Relaxed structures from a DFT study of Ni on Si's site at the 90° Shockley partial in Si (Fd-3m)

They can include metastable forms and reference structures, such as a clean host or a free molecule. Learned potentials proposed many of the starting structures, and made any amorphous part.

The defect in the dipole's cell (NiSi575, charge +2), relaxed in r2SCAN:
576
Lattice="18.8602 -18.9094 0.0129 21.0645 18.9094 -0.0214 0 0 15.3992" pbc="T T T"
Si 21.819 -15.351 0.011
Si 21.728 -12.99 0.01
Si 17.268 -12.218 0.006
Si 23.916 -12.161 0.011
Si 10.543 -9.877 0.009
Si 17.252 -9.848 0.008
Si 23.897 -9.816 0.013
Si 19.48 -9.058 0.01
Si 19.523 -6.693 0.015
Si 26.133 -6.695 0.015
Si 8.264 -5.887 0.005
Si 15.07 -5.903 0.006
Si 21.753 -5.899 0.015
Si 28.344 -5.94 0.038
Si 15.173 -3.535 0.009
Si 21.87 -3.539 0.022
Si 3.682 -2.76 0.009
Si 17.448 -2.76 0.013
Si 24.105 -2.743 0.02
Si 17.749 -0.408 0.024
Si 24.391 -0.395 0.012
Si 1.065 0.392 0.001
Si 19.99 0.394 0.011
Si 20.261 2.747 0.018
Si 26.969 2.723 0.025
Si 7.335 2.791 -0.001
Si 13.742 2.892 0.021
Si 22.508 3.543 0.022
Si 15.953 3.6 0.013
Si 29.343 5.825 0.024
Si 16.015 5.937 0.011
Si 22.619 5.904 0.013
Si 31.59 6.627 -0.01
Si 18.227 6.704 0.007
Si 24.861 6.681 0.017
Si 24.895 9.048 0.005
Si 11.639 9.071 -0.011
Si 18.251 9.053 0.001
Si 13.843 9.839 0.01
Si 20.46 9.845 -0.003
Si 27.131 9.824 0.01
Si 13.819 12.178 0.031
Si 20.425 12.204 -0.015
Si 27.108 12.201 -0.006
Si 22.636 12.992 -0.014
Si 28.406 -3.602 0.068
Si 30.61 -2.874 0.137
Si 3.335 -0.401 0.065
Si 7.626 0.427 0.068
Si 29.278 3.427 0.056
Si 13.353 0.609 0.269
Si 31.019 -0.609 0.648
Si 11.136 0.613 1.258
Si 33.262 -0.597 1.602
Si 11.724 -3.429 1.806
Si 37.637 0.388 1.831
Si 10.574 2.865 1.761
Si 16.289 -16.155 1.91
Si 18.5 -15.356 1.924
Si 18.403 -12.995 1.927
Si 25.016 -12.958 1.922
Si 13.881 -12.266 1.926
Si 20.615 -12.204 1.931
Si 13.886 -9.871 1.923
Si 20.59 -9.844 1.933
Si 27.184 -9.818 1.913
Si 16.127 -9.07 1.935
Si 29.405 -9.098 1.931
Si 9.431 -9.047 1.937
Si 22.8 -9.044 1.937
Si 29.404 -6.78 1.944
Si 16.168 -6.691 1.942
Si 22.835 -6.69 1.943
Si 9.438 -6.641 1.926
Si 18.416 -5.911 1.941
Si 25.05 -5.907 1.938
Si 11.69 -5.829 1.867
Si 4.836 -3.538 1.938
Si 33.737 -2.879 1.893
Si 20.779 -2.753 1.945
Si 14.062 -2.705 1.914
Si 23.286 0.403 1.931
Si 4.067 2.76 1.925
Si 16.968 2.752 1.945
Si 32.703 3.37 1.909
Si 19.194 3.539 1.946
Si 6.222 3.606 1.902
Si 12.709 3.729 1.924
Si 32.704 5.788 1.908
Si 19.3 5.897 1.935
Si 25.976 5.886 1.945
Si 12.73 6.037 1.932
Si 14.946 6.739 1.93
Si 21.523 6.693 1.937
Si 8.337 6.768 1.865
Si 28.266 9.03 1.936
Si 14.951 9.069 1.932
Si 21.56 9.056 1.927
Si 17.156 9.838 1.925
Si 23.784 9.844 1.927
Si 17.121 12.181 1.915
Si 23.76 12.211 1.916
Si 19.311 12.989 1.905
Si 25.986 13.003 1.921
Si 19.206 15.346 1.887
Si 21.395 16.144 1.893
Si 21.032 18.5 1.876
Si 31.599 -6.016 2.007
Si 25.144 -3.554 1.951
Si 18.528 -3.544 1.95
Si 27.357 -2.781 1.978
Si 7.061 -2.709 1.95
Si 14.535 -0.375 2.018
Si 21.032 -0.396 1.951
Si 27.556 -0.419 1.969
Si 4.47 0.411 1.985
Si 16.756 0.395 1.975
Si 30.353 2.633 2.026
Si 23.602 2.752 1.951
Si 25.883 3.518 1.964
Si 28.24 6.632 1.965
Si 31.58 -3.695 2.069
Si 6.784 -0.343 2.1
Si 29.754 0.333 2.343
Si 11.237 -0.344 3.467
Si 34.244 0.338 3.604
Si 36.551 -0.417 3.736
Si 9.464 3.682 3.696
Si 19.626 -16.148 3.849
Si 15.052 -13.015 3.845
Si 26.086 -9.07 3.845
Si 12.774 -9.037 3.842
Si 12.795 -6.636 3.823
Si 34.813 -3.603 3.841
Si 8.314 -3.391 3.85
Si 3.658 -2.766 3.849
Si 10.664 -2.652 3.754
Si 3.312 -0.407 3.846
Si 1.071 0.398 3.804
Si 33.97 2.7 3.801
Si 13.682 2.782 3.834
Si 36.195 3.527 3.813
Si 9.444 6.007 3.768
Si 31.601 6.63 3.845
Si 18.241 9.031 3.847
Si 20.448 9.835 3.848
Si 20.417 12.196 3.832
Si 27.152 12.248 3.844
Si 16.024 12.959 3.84
Si 22.626 12.986 3.835
Si 22.519 15.346 3.82
Si 18.108 16.148 3.809
Si 21.82 -15.348 3.859
Si 21.721 -12.994 3.857
Si 17.276 -12.219 3.852
Si 23.917 -12.197 3.857
Si 10.546 -9.876 3.857
Si 17.257 -9.851 3.856
Si 23.884 -9.851 3.86
Si 19.482 -9.063 3.859
Si 19.522 -6.7 3.864
Si 26.093 -6.741 3.862
Si 28.308 -6.038 3.861
Si 15.057 -5.875 3.865
Si 21.746 -5.905 3.866
Si 8.327 -5.808 3.86
Si 28.328 -3.732 3.88
Si 15.135 -3.497 3.876
Si 21.856 -3.547 3.872
Si 24.08 -2.756 3.873
Si 17.429 -2.747 3.878
Si 17.727 -0.395 3.944
Si 24.289 -0.4 3.878
Si 13.435 0.423 3.911
Si 19.995 0.393 3.911
Si 26.501 0.375 3.87
Si 20.27 2.748 3.875
Si 26.975 2.704 3.906
Si 7.288 2.892 3.854
Si 15.9 3.55 3.863
Si 22.516 3.543 3.877
Si 29.35 5.821 3.914
Si 15.99 5.904 3.859
Si 22.628 5.908 3.864
Si 18.209 6.679 3.857
Si 24.871 6.692 3.867
Si 11.639 6.77 3.856
Si 11.638 9.089 3.863
Si 24.911 9.066 3.853
Si 13.86 9.807 3.868
Si 27.154 9.854 3.859
Si 13.849 12.127 3.89
Si 30.466 -2.875 3.998
Si 29.31 3.426 3.976
Si 7.696 0.601 4.117
Si 29.891 -0.633 4.518
Si 9.901 0.604 5.123
Si 27.712 -0.611 5.594
Si 33.428 -0.428 5.64
Si 10.439 2.85 5.63
Si 11.715 -3.439 5.74
Si 33.71 -2.792 5.745
Si 37.692 0.396 5.658
Si 8.351 6.748 5.717
Si 17.127 12.157 5.75
Si 19.22 15.346 5.735
Si 21.41 16.147 5.745
Si 21.093 18.511 5.714
Si 16.286 -16.155 5.764
Si 18.498 -15.36 5.777
Si 18.401 -12.998 5.782
Si 25.013 -12.945 5.797
Si 13.934 -12.21 5.773
Si 20.613 -12.21 5.785
Si 20.583 -9.851 5.788
Si 13.913 -9.833 5.766
Si 27.191 -9.828 5.766
Si 9.431 -9.053 5.786
Si 16.148 -9.051 5.78
Si 22.792 -9.06 5.784
Si 29.399 -9.064 5.796
Si 9.437 -6.651 5.782
Si 16.184 -6.682 5.782
Si 22.82 -6.71 5.793
Si 29.4 -6.742 5.806
Si 31.612 -6.014 5.818
Si 18.429 -5.907 5.789
Si 25.031 -5.94 5.788
Si 11.685 -5.837 5.763
Si 25.098 -3.604 5.802
Si 4.817 -3.548 5.77
Si 18.543 -3.545 5.795
Si 27.306 -2.895 5.79
Si 20.794 -2.751 5.802
Si 7.03 -2.708 5.764
Si 14.025 -2.7 5.825
Si 21.084 -0.399 5.829
Si 4.299 0.404 5.806
Si 23.326 0.401 5.836
Si 16.952 2.747 5.795
Si 4.064 2.771 5.775
Si 23.607 2.754 5.808
Si 19.186 3.531 5.794
Si 25.879 3.526 5.814
Si 32.852 3.507 5.766
Si 6.227 3.627 5.798
Si 12.653 3.583 5.76
Si 12.697 5.93 5.77
Si 19.296 5.893 5.785
Si 25.975 5.892 5.797
Si 32.779 5.879 5.764
Si 28.234 6.647 5.822
Si 14.914 6.69 5.785
Si 21.521 6.687 5.786
Si 14.939 9.03 5.793
Si 28.263 9.038 5.791
Si 21.558 9.051 5.774
Si 17.148 9.812 5.767
Si 23.782 9.838 5.776
Si 23.753 12.205 5.762
Si 19.314 12.986 5.754
Si 25.976 12.995 5.763
Si 31.591 -3.697 5.852
Si 6.514 -0.375 5.875
Si 16.599 0.402 5.869
Si 30.629 2.681 5.872
Si 14.273 -0.338 5.959
Si 31.254 0.38 6.082
Si 9.807 -0.376 7.309
Si 34.53 0.379 7.528
Si 34.828 -3.637 7.635
Si 10.411 -2.683 7.596
Si 36.729 -0.41 7.615
Si 26.853 0.327 7.646
Si 9.459 3.677 7.589
Si 9.435 6.002 7.647
Si 19.624 -16.149 7.707
Si 21.819 -15.35 7.714
Si 15.064 -12.997 7.704
Si 21.728 -12.989 7.712
Si 17.286 -12.204 7.71
Si 23.916 -12.16 7.713
Si 10.549 -9.871 7.712
Si 17.261 -9.836 7.711
Si 23.897 -9.815 7.714
Si 12.785 -9.058 7.694
Si 19.487 -9.051 7.714
Si 26.107 -9.032 7.692
Si 12.818 -6.671 7.675
Si 19.528 -6.687 7.721
Si 26.135 -6.691 7.712
Si 8.263 -5.886 7.705
Si 15.074 -5.899 7.709
Si 21.758 -5.896 7.721
Si 28.348 -5.923 7.728
Si 28.402 -3.581 7.742
Si 8.186 -3.512 7.693
Si 15.178 -3.531 7.713
Si 21.875 -3.533 7.732
Si 3.682 -2.757 7.71
Si 17.454 -2.757 7.721
Si 24.112 -2.744 7.73
Si 17.763 -0.407 7.739
Si 24.513 -0.405 7.701
Si 1.065 0.394 7.711
Si 20.012 0.391 7.741
Si 20.266 2.745 7.724
Si 27.042 2.689 7.698
Si 34.009 2.705 7.69
Si 7.331 2.792 7.7
Si 13.74 2.891 7.722
Si 22.513 3.539 7.728
Si 36.218 3.546 7.685
Si 15.949 3.601 7.715
Si 29.373 5.798 7.734
Si 16.013 5.938 7.713
Si 22.62 5.901 7.716
Si 31.609 6.635 7.693
Si 18.225 6.705 7.706
Si 24.863 6.678 7.719
Si 11.64 6.75 7.689
Si 24.895 9.047 7.705
Si 11.64 9.076 7.7
Si 18.251 9.053 7.697
Si 13.853 9.823 7.716
Si 20.458 9.847 7.696
Si 27.13 9.83 7.709
Si 13.839 12.155 7.733
Si 20.426 12.206 7.684
Si 27.106 12.206 7.694
Si 16.034 12.937 7.663
Si 22.635 12.996 7.687
Si 22.535 15.358 7.677
Si 18.12 16.135 7.654
Si 30.624 -2.873 7.803
Si 3.334 -0.398 7.77
Si 7.619 0.427 7.766
Si 29.357 3.382 7.77
Si 13.348 0.608 7.97
Si 31.167 -0.621 8.214
Si 11.13 0.613 8.957
Si 33.344 -0.623 9.259
Si 11.722 -3.429 9.506
Si 10.572 2.865 9.461
Si 16.3 -16.152 9.629
Si 18.508 -15.35 9.635
Si 18.41 -12.99 9.634
Si 25.02 -12.951 9.625
Si 13.89 -12.262 9.629
Si 20.621 -12.198 9.636
Si 13.891 -9.868 9.626
Si 20.598 -9.837 9.637
Si 27.19 -9.802 9.616
Si 16.131 -9.066 9.638
Si 29.404 -9.067 9.638
Si 9.432 -9.045 9.637
Si 22.808 -9.034 9.64
Si 16.173 -6.687 9.645
Si 22.851 -6.681 9.646
Si 9.438 -6.64 9.626
Si 18.422 -5.906 9.646
Si 25.068 -5.893 9.64
Si 11.69 -5.829 9.568
Si 4.834 -3.535 9.64
Si 33.777 -2.902 9.569
Si 14.06 -2.705 9.614
Si 23.413 0.385 9.645
Si 37.677 0.395 9.589
Si 23.634 2.742 9.641
Si 4.068 2.764 9.628
Si 16.966 2.753 9.645
Si 32.73 3.373 9.617
Si 19.192 3.542 9.645
Si 25.918 3.49 9.636
Si 6.223 3.612 9.604
Si 12.707 3.729 9.625
Si 32.717 5.792 9.611
Si 19.298 5.9 9.635
Si 25.99 5.868 9.632
Si 12.729 6.037 9.634
Si 28.247 6.634 9.649
Si 14.946 6.737 9.636
Si 21.521 6.695 9.635
Si 8.34 6.78 9.568
Si 28.267 9.031 9.629
Si 14.953 9.066 9.641
Si 21.559 9.058 9.625
Si 17.157 9.837 9.619
Si 23.783 9.846 9.625
Si 17.124 12.179 9.604
Si 23.759 12.213 9.616
Si 19.314 12.985 9.608
Si 25.984 13.006 9.62
Si 19.211 15.339 9.588
Si 21.398 16.144 9.6
Si 21.059 18.502 9.61
Si 29.409 -6.738 9.65
Si 31.612 -6.012 9.693
Si 31.609 -3.688 9.739
Si 18.539 -3.539 9.657
Si 25.171 -3.543 9.656
Si 27.387 -2.765 9.675
Si 7.059 -2.708 9.651
Si 20.797 -2.748 9.657
Si 14.531 -0.376 9.717
Si 21.112 -0.397 9.662
Si 27.759 -0.436 9.697
Si 4.468 0.414 9.691
Si 16.749 0.397 9.675
Si 6.783 -0.341 9.802
Si 30.426 2.546 9.757
Si 30.032 0.137 10.07
Si 11.233 -0.345 11.165
Si 34.157 0.292 11.325
Si 9.465 3.684 11.396
Si 12.773 -9.039 11.542
Si 26.119 -9.012 11.547
Si 12.794 -6.638 11.524
Si 34.824 -3.641 11.526
Si 8.313 -3.391 11.549
Si 10.662 -2.652 11.454
Si 36.513 -0.437 11.451
Si 1.085 0.404 11.531
Si 33.945 2.664 11.52
Si 13.681 2.781 11.532
Si 36.176 3.508 11.526
Si 9.444 6.01 11.467
Si 31.599 6.627 11.54
Si 18.239 9.036 11.546
Si 24.913 9.061 11.545
Si 20.448 9.835 11.548
Si 20.416 12.194 11.536
Si 27.151 12.249 11.54
Si 16.027 12.934 11.535
Si 22.625 12.984 11.537
Si 22.517 15.343 11.526
Si 18.107 16.136 11.51
Si 19.637 -16.142 11.558
Si 21.829 -15.337 11.564
Si 15.041 -13.03 11.551
Si 21.735 -12.978 11.56
Si 17.269 -12.225 11.557
Si 23.932 -12.171 11.559
Si 10.546 -9.877 11.557
Si 17.256 -9.855 11.558
Si 23.913 -9.815 11.561
Si 19.484 -9.06 11.56
Si 19.533 -6.695 11.566
Si 26.157 -6.663 11.565
Si 15.056 -5.876 11.566
Si 21.762 -5.893 11.569
Si 28.377 -5.896 11.571
Si 8.326 -5.807 11.559
Si 15.133 -3.497 11.575
Si 21.89 -3.534 11.579
Si 28.478 -3.536 11.587
Si 3.657 -2.767 11.554
Si 17.428 -2.746 11.577
Si 24.127 -2.737 11.584
Si 30.638 -2.619 11.614
Si 3.321 -0.406 11.56
Si 17.733 -0.395 11.633
Si 24.457 -0.393 11.611
Si 13.43 0.423 11.608
Si 20.006 0.393 11.59
Si 26.746 0.365 11.645
Si 20.276 2.748 11.567
Si 26.997 2.716 11.596
Si 7.29 2.893 11.555
Si 29.304 3.433 11.637
Si 22.525 3.54 11.56
Si 15.898 3.551 11.563
Si 29.352 5.827 11.59
Si 15.991 5.904 11.562
Si 22.63 5.905 11.556
Si 18.207 6.684 11.556
Si 24.875 6.685 11.551
Si 11.638 6.775 11.554
Si 11.636 9.096 11.561
Si 13.854 9.819 11.572
Si 27.153 9.856 11.55
Si 13.838 12.144 11.595
Si 7.698 0.603 11.818
Ni 31.274 -0.442 11.933
Si 9.903 0.605 12.823
Si 33.176 -0.588 13.276
Si 10.441 2.85 13.328
Si 11.713 -3.439 13.439
Si 33.746 -2.862 13.449
Si 37.651 0.382 13.364
Si 8.353 6.755 13.415
Si 19.209 15.341 13.442
Si 21.4 16.144 13.449
Si 21.07 18.505 13.42
Si 16.278 -16.165 13.467
Si 18.492 -15.361 13.479
Si 18.402 -12.998 13.482
Si 25.018 -12.94 13.496
Si 13.892 -12.253 13.472
Si 20.616 -12.202 13.484
Si 13.893 -9.863 13.465
Si 20.596 -9.839 13.486
Si 27.194 -9.819 13.464
Si 9.429 -9.053 13.483
Si 16.132 -9.069 13.479
Si 29.397 -9.051 13.49
Si 22.809 -9.035 13.483
Si 9.436 -6.651 13.481
Si 16.176 -6.695 13.48
Si 22.855 -6.678 13.492
Si 29.397 -6.725 13.504
Si 31.588 -5.967 13.511
Si 18.423 -5.913 13.485
Si 25.075 -5.882 13.491
Si 11.683 -5.837 13.461
Si 4.819 -3.552 13.47
Si 18.541 -3.55 13.489
Si 31.577 -3.628 13.531
Si 25.194 -3.53 13.507
Si 20.793 -2.752 13.493
Si 27.43 -2.763 13.525
Si 7.031 -2.71 13.465
Si 14.022 -2.7 13.522
Si 21.083 -0.399 13.503
Si 4.312 0.406 13.51
Si 23.325 0.404 13.495
Si 30.469 2.601 13.548
Si 16.954 2.746 13.491
Si 4.071 2.773 13.476
Si 23.601 2.757 13.497
Si 32.749 3.41 13.462
Si 19.188 3.534 13.486
Si 25.869 3.534 13.499
Si 6.232 3.631 13.497
Si 12.654 3.583 13.457
Si 32.724 5.813 13.462
Si 12.699 5.929 13.465
Si 19.297 5.896 13.482
Si 25.969 5.898 13.489
Si 14.912 6.694 13.485
Si 21.524 6.686 13.48
Si 28.227 6.654 13.501
Si 14.935 9.036 13.494
Si 21.559 9.049 13.472
Si 28.259 9.042 13.481
Si 17.146 9.811 13.471
Si 23.784 9.833 13.471
Si 17.122 12.155 13.458
Si 23.755 12.2 13.46
Si 19.309 12.982 13.458
Si 25.977 12.991 13.463
Si 6.522 -0.376 13.577
Si 27.912 -0.45 13.567
Si 16.593 0.402 13.555
Si 14.269 -0.338 13.653
Si 30.345 0.19 13.852
Si 9.813 -0.376 15.01
Si 34.321 0.326 15.151
Si 10.412 -2.684 15.295
Si 36.593 -0.423 15.276
Si 9.462 3.677 15.287
Si 9.436 6.001 15.343
Si 19.626 -16.152 15.402
Si 15.041 -13.019 15.399
Si 12.778 -9.064 15.391
Si 26.104 -9.035 15.39
Si 12.814 -6.676 15.372
Si 34.813 -3.653 15.372
Si 8.188 -3.513 15.393
Si 26.661 0.377 15.385
Si 33.952 2.672 15.371
Si 36.176 3.521 15.374
Si 11.642 6.746 15.382
Si 16.025 12.927 15.378
Si 22.534 15.354 15.375
Si 18.097 16.136 15.358
